Relaxed crystal structures

EuFeF6 (R-3), relaxed in r2SCAN:
{"group": "R-3", "cell": {"a": 5.662, "c": 14.173}, "sites": [["Eu", "3a", 0, 0, 0], ["Fe", "3b", 0, 0, 0.5], ["F", "18f", 0.0305, 0.4223, 0.2451]]}

EuF3 (P63/mmc), relaxed in r2SCAN:
{"group": "P6_3/mmc", "cell": {"a": 4.015, "c": 7.032}, "sites": [["Eu", "2c", "1/3", "2/3", 0.25], ["F", "2b", 0, 0, 0.25], ["F", "4f", "1/3", "2/3", 0.5773]]}

FeF2 (P42/mnm), relaxed in r2SCAN:
{"group": "P4_2/mnm", "cell": {"a": 4.653, "c": 3.327}, "sites": [["Fe", "2a", 0, 0, 0], ["F", "4f", 0.3004, 0.3004, 0]]}

EuAlF5 (C2/m), relaxed in r2SCAN:
{"group": "C2/m", "cell": {"a": 8.629, "b": 3.798, "c": 5.677, "beta": 114.61}, "sites": [["Al", "2a", 0, 0, 0], ["Eu", "2d", 0, 0.5, 0.5], ["F", "2b", 0, 0.5, 0], ["F", "4i", 0.1742, 0, 0.3098], ["F", "4i", 0.1269, 0, 0.8209]]}

EuF3 (Cmcm), relaxed in r2SCAN:
{"group": "Cmcm", "cell": {"a": 3.731, "b": 7.719, "c": 7.062}, "sites": [["Eu", "4c", 0, 0.2629, 0.25], ["F", "4c", 0, 0.9593, 0.25], ["F", "8f", 0, 0.6597, 0.0702]]}

FeCrF4 (C2/m), relaxed in r2SCAN:
{"group": "C2/m", "cell": {"a": 6.732, "b": 6.506, "c": 3.411, "beta": 95.15}, "sites": [["Fe", "2a", 0, 0, 0], ["Cr", "2d", 0, 0.5, 0.5], ["F", "4h", 0, 0.1974, 0.5], ["F", "4i", 0.2942, 0, 0.0453]]}

CsFeF4 (P4/mmm), relaxed in r2SCAN:
{"group": "P4/mmm", "cell": {"a": 3.932, "c": 6.532}, "sites": [["Fe", "1a", 0, 0, 0], ["Cs", "1d", 0.5, 0.5, 0.5], ["F", "2f", 0, 0.5, 0], ["F", "2g", 0, 0, 0.2874]]}

EuScF5 (Immm), relaxed in r2SCAN:
{"group": "Immm", "cell": {"a": 4.076, "b": 6.926, "c": 8.693}, "sites": [["Eu", "2a", 0, 0, 0], ["Sc", "2c", 0.5, 0.5, 0], ["F", "2d", 0.5, 0, 0.5], ["F", "4h", 0, 0.2939, 0.5], ["F", "4i", 0, 0, 0.2721]]}

BaScF5 (C2/m), relaxed in r2SCAN:
{"group": "C2/m", "cell": {"a": 8.81, "b": 4.118, "c": 6.173, "beta": 112.02}, "sites": [["Sc", "2a", 0, 0, 0], ["Ba", "2d", 0, 0.5, 0.5], ["F", "2b", 0, 0.5, 0], ["F", "4i", 0.1701, 0, 0.3256], ["F", "4i", 0.1399, 0, 0.8102]]}
